Relaxed structures from a DFT study of SiH4 adsorbed on Co(0001), with a full layer of H in fcc hollows

They can include metastable forms and reference structures, such as a clean host or a free molecule. Learned potentials proposed many of the starting structures, and made any amorphous part.

A slab (Co64H20Si, net moment 115.7 μB), relaxed in r2SCAN+rVV10 with the first 32 atoms held:
85
Lattice="9.8533 0 0 -4.9267 8.5332 0 0 0 24" pbc="T T F"
Co 0 1.422 5
Co 2.463 1.422 5
Co 4.927 1.422 5
Co 7.39 1.422 5
Co -1.232 3.555 5
Co 1.232 3.555 5
Co 3.695 3.555 5
Co 6.158 3.555 5
Co -2.463 5.689 5
Co 0 5.689 5
Co 2.463 5.689 5
Co 4.927 5.689 5
Co -3.695 7.822 5
Co -1.232 7.822 5
Co 1.232 7.822 5
Co 3.695 7.822 5
Co 1.232 0.711 7.001
Co 3.695 0.711 7.001
Co 6.158 0.711 7.001
Co 8.622 0.711 7.001
Co 0 2.844 7.001
Co 2.463 2.844 7.001
Co 4.927 2.844 7.001
Co 7.39 2.844 7.001
Co -1.232 4.978 7.001
Co 1.232 4.978 7.001
Co 3.695 4.978 7.001
Co 6.158 4.978 7.001
Co -2.463 7.111 7.001
Co 0 7.111 7.001
Co 2.463 7.111 7.001
Co 4.927 7.111 7.001
Co -0.025 1.437 9.054
Co 2.438 1.437 9.054
Co 4.901 1.437 9.054
Co 7.365 1.437 9.054
Co -1.257 3.57 9.053
Co 1.206 3.569 9.053
Co 3.67 3.57 9.054
Co 6.133 3.57 9.054
Co -2.489 5.704 9.054
Co -0.025 5.703 9.053
Co 2.439 5.703 9.053
Co 4.901 5.704 9.054
Co -3.72 7.837 9.054
Co -1.257 7.837 9.053
Co 1.206 7.837 9.053
Co 3.67 7.837 9.053
Co 1.207 0.725 11.037
Co 3.67 0.726 11.035
Co 6.135 0.726 11.035
Co 8.597 0.725 11.037
Co -0.024 2.857 11.035
Co 2.439 2.859 11.037
Co 4.902 2.858 11.036
Co 7.366 2.859 11.037
Co -1.257 4.992 11.035
Co 1.208 4.989 11.031
Co 3.671 4.991 11.035
Co 6.134 4.992 11.036
Co -2.487 7.125 11.037
Co -0.027 7.126 11.031
Co 2.441 7.127 11.031
Co 4.903 7.125 11.035
H 1.21 6.412 11.944
H 2.443 0.011 11.963
H 4.906 0.015 11.955
H 7.367 0.014 11.962
H 9.831 0.012 11.962
H 1.211 2.147 11.963
H 3.673 2.145 11.962
H 6.137 2.145 11.962
H 8.601 2.145 11.962
H -0.024 4.278 11.955
H 2.444 4.279 11.962
H 4.905 4.279 11.962
H 7.369 4.279 11.963
H -1.254 6.41 11.961
H 3.676 6.41 11.956
H 6.137 6.412 11.962
H 0.919 5.057 14.492
H 2.49 6.899 14.481
H 0.11 7.338 14.485
Si 1.174 6.433 14.983
H 1.178 6.439 16.465

A slab (Co64H20Si, net moment 115.7 μB), relaxed in r2SCAN+rVV10 with the first 32 atoms held:
85
Lattice="9.8533 0 0 -4.9267 8.5332 0 0 0 24" pbc="T T F"
Co 0 1.422 5
Co 2.463 1.422 5
Co 4.927 1.422 5
Co 7.39 1.422 5
Co -1.232 3.555 5
Co 1.232 3.555 5
Co 3.695 3.555 5
Co 6.158 3.555 5
Co -2.463 5.689 5
Co 0 5.689 5
Co 2.463 5.689 5
Co 4.927 5.689 5
Co -3.695 7.822 5
Co -1.232 7.822 5
Co 1.232 7.822 5
Co 3.695 7.822 5
Co 1.232 0.711 7.001
Co 3.695 0.711 7.001
Co 6.158 0.711 7.001
Co 8.622 0.711 7.001
Co 0 2.844 7.001
Co 2.463 2.844 7.001
Co 4.927 2.844 7.001
Co 7.39 2.844 7.001
Co -1.232 4.978 7.001
Co 1.232 4.978 7.001
Co 3.695 4.978 7.001
Co 6.158 4.978 7.001
Co -2.463 7.111 7.001
Co 0 7.111 7.001
Co 2.463 7.111 7.001
Co 4.927 7.111 7.001
Co -0.024 1.435 9.054
Co 2.439 1.435 9.054
Co 4.902 1.436 9.054
Co 7.366 1.436 9.054
Co -1.256 3.569 9.053
Co 1.207 3.569 9.053
Co 3.671 3.569 9.053
Co 6.134 3.569 9.054
Co -2.488 5.703 9.054
Co -0.024 5.702 9.053
Co 2.44 5.702 9.053
Co 4.903 5.703 9.054
Co -3.72 7.836 9.053
Co -1.256 7.836 9.054
Co 1.207 7.836 9.053
Co 3.671 7.836 9.054
Co 1.209 0.725 11.036
Co 3.671 0.724 11.036
Co 6.136 0.724 11.035
Co 8.597 0.725 11.037
Co -0.023 2.855 11.034
Co 2.44 2.857 11.036
Co 4.903 2.858 11.036
Co 7.368 2.858 11.037
Co -1.257 4.992 11.034
Co 1.21 4.99 11.03
Co 3.673 4.991 11.035
Co 6.135 4.99 11.036
Co -2.488 7.125 11.035
Co -0.024 7.125 11.033
Co 2.442 7.126 11.032
Co 4.903 7.124 11.036
H -0.018 4.276 11.949
H 1.214 6.412 11.948
H 2.443 0.011 11.962
H 4.907 0.014 11.959
H 7.368 0.01 11.964
H 9.833 0.011 11.961
H 1.211 2.146 11.963
H 3.674 2.144 11.962
H 6.139 2.144 11.96
H 8.602 2.146 11.964
H 2.445 4.277 11.956
H 4.906 4.278 11.962
H 7.369 4.277 11.962
H -1.254 6.413 11.958
H 3.673 6.41 11.962
H 6.139 6.411 11.961
H -0.786 4.967 14.531
H 1.623 5.202 14.496
H 0.216 7.171 14.51
Si 0.358 5.782 15.008
H 0.379 5.785 16.49

A slab (Co64H20Si, net moment 98.7 μB), relaxed in rev-vdW-DF2 with the first 32 atoms held:
85
Lattice="9.8918 0 0 -4.9459 8.5665 0 0 0 24.0936" pbc="T T F"
Co 0 1.428 5.02
Co 2.473 1.428 5.02
Co 4.946 1.428 5.02
Co 7.419 1.428 5.02
Co -1.237 3.569 5.02
Co 1.237 3.569 5.02
Co 3.709 3.569 5.02
Co 6.182 3.569 5.02
Co -2.473 5.711 5.02
Co 0 5.711 5.02
Co 2.473 5.711 5.02
Co 4.946 5.711 5.02
Co -3.709 7.853 5.02
Co -1.237 7.853 5.02
Co 1.237 7.853 5.02
Co 3.709 7.853 5.02
Co 1.237 0.714 7.028
Co 3.709 0.714 7.028
Co 6.182 0.714 7.028
Co 8.656 0.714 7.028
Co 0 2.855 7.028
Co 2.473 2.855 7.028
Co 4.946 2.855 7.028
Co 7.419 2.855 7.028
Co -1.237 4.997 7.028
Co 1.237 4.997 7.028
Co 3.709 4.997 7.028
Co 6.182 4.997 7.028
Co -2.473 7.139 7.028
Co 0 7.139 7.028
Co 2.473 7.139 7.028
Co 4.946 7.139 7.028
Co -0.002 1.429 9.046
Co 2.472 1.429 9.046
Co 4.944 1.429 9.047
Co 7.417 1.429 9.046
Co -1.238 3.57 9.047
Co 1.235 3.57 9.047
Co 3.708 3.57 9.047
Co 6.181 3.57 9.047
Co -2.475 5.712 9.047
Co -0.002 5.712 9.047
Co 2.471 5.712 9.047
Co 4.944 5.711 9.046
Co -3.711 7.853 9.046
Co -1.238 7.854 9.047
Co 1.235 7.854 9.047
Co 3.708 7.853 9.046
Co 1.235 0.716 11.026
Co 3.707 0.715 11.03
Co 6.18 0.715 11.03
Co 8.652 0.716 11.027
Co -0.002 2.857 11.03
Co 2.471 2.857 11.03
Co 4.944 2.857 11.031
Co 7.416 2.857 11.03
Co -1.239 4.998 11.031
Co 1.234 4.998 11.031
Co 3.707 4.998 11.03
Co 6.18 4.998 11.03
Co -2.475 7.14 11.03
Co -0.002 7.14 11.031
Co 2.47 7.14 11.03
Co 4.944 7.138 11.027
H 9.887 0.003 11.941
H 2.468 0.002 11.952
H 4.94 0.004 11.954
H 7.413 0.002 11.952
H 1.23 2.145 11.952
H 3.703 2.144 11.954
H 6.178 2.144 11.954
H 8.651 2.145 11.952
H -0.005 4.285 11.954
H 2.468 4.286 11.954
H 4.941 4.287 11.954
H 7.413 4.286 11.954
H -1.243 6.428 11.954
H 1.232 6.428 11.954
H 3.703 6.428 11.952
H 6.178 6.428 11.952
H 8.705 0.692 14.547
H 1.247 0.685 14.552
H 4.971 7.147 14.551
Si -4.919 8.553 15.05
H -4.922 8.554 16.54

A slab (Co64H20Si, net moment 100.6 μB), relaxed in vdW-DF2 with the first 32 atoms held:
85
Lattice="10.2031 0 0 -5.1016 8.8362 0 0 0 24.852" pbc="T T F"
Co 0 1.472 5.178
Co 2.55 1.472 5.178
Co 5.102 1.472 5.178
Co 7.652 1.472 5.178
Co -1.276 3.681 5.178
Co 1.276 3.681 5.178
Co 3.826 3.681 5.178
Co 6.377 3.681 5.178
Co -2.55 5.891 5.178
Co 0 5.891 5.178
Co 2.55 5.891 5.178
Co 5.102 5.891 5.178
Co -3.826 8.1 5.178
Co -1.276 8.1 5.178
Co 1.276 8.1 5.178
Co 3.826 8.1 5.178
Co 1.276 0.736 7.25
Co 3.826 0.736 7.25
Co 6.377 0.736 7.25
Co 8.928 0.736 7.25
Co 0 2.945 7.25
Co 2.55 2.945 7.25
Co 5.102 2.945 7.25
Co 7.652 2.945 7.25
Co -1.276 5.155 7.25
Co 1.276 5.155 7.25
Co 3.826 5.155 7.25
Co 6.377 5.155 7.25
Co -2.55 7.363 7.25
Co 0 7.363 7.25
Co 2.55 7.363 7.25
Co 5.102 7.363 7.25
Co -0.003 1.475 9.331
Co 2.549 1.475 9.332
Co 5.099 1.474 9.333
Co 7.649 1.475 9.332
Co -1.279 3.683 9.333
Co 1.273 3.683 9.333
Co 3.823 3.683 9.333
Co 6.374 3.683 9.333
Co -2.554 5.892 9.333
Co -0.003 5.892 9.334
Co 2.548 5.892 9.333
Co 5.099 5.891 9.332
Co -3.829 8.101 9.331
Co -1.278 8.101 9.333
Co 1.272 8.101 9.333
Co 3.823 8.101 9.331
Co 1.273 0.74 11.374
Co 3.822 0.739 11.38
Co 6.372 0.739 11.38
Co 8.921 0.74 11.374
Co -0.005 2.948 11.378
Co 2.546 2.948 11.379
Co 5.097 2.948 11.38
Co 7.648 2.948 11.379
Co -1.28 5.157 11.38
Co 1.271 5.157 11.38
Co 3.822 5.157 11.379
Co 6.372 5.157 11.38
Co -2.555 7.366 11.379
Co -0.005 7.366 11.38
Co 2.546 7.366 11.379
Co 5.097 7.364 11.374
H 2.542 0.004 12.269
H 5.093 0.005 12.272
H 7.644 0.004 12.269
H 10.195 0.005 12.256
H 1.266 2.214 12.269
H 3.817 2.213 12.272
H 6.369 2.213 12.272
H 8.92 2.214 12.269
H -0.008 4.422 12.272
H 2.543 4.423 12.272
H 5.093 4.424 12.272
H 7.643 4.423 12.271
H -1.285 6.632 12.272
H 1.268 6.632 12.272
H 3.817 6.633 12.269
H 6.369 6.633 12.269
H 1.208 0.695 14.985
H 8.996 0.699 14.987
H 5.099 7.442 14.985
Si 0 0 15.483
H -5.1 8.835 16.962
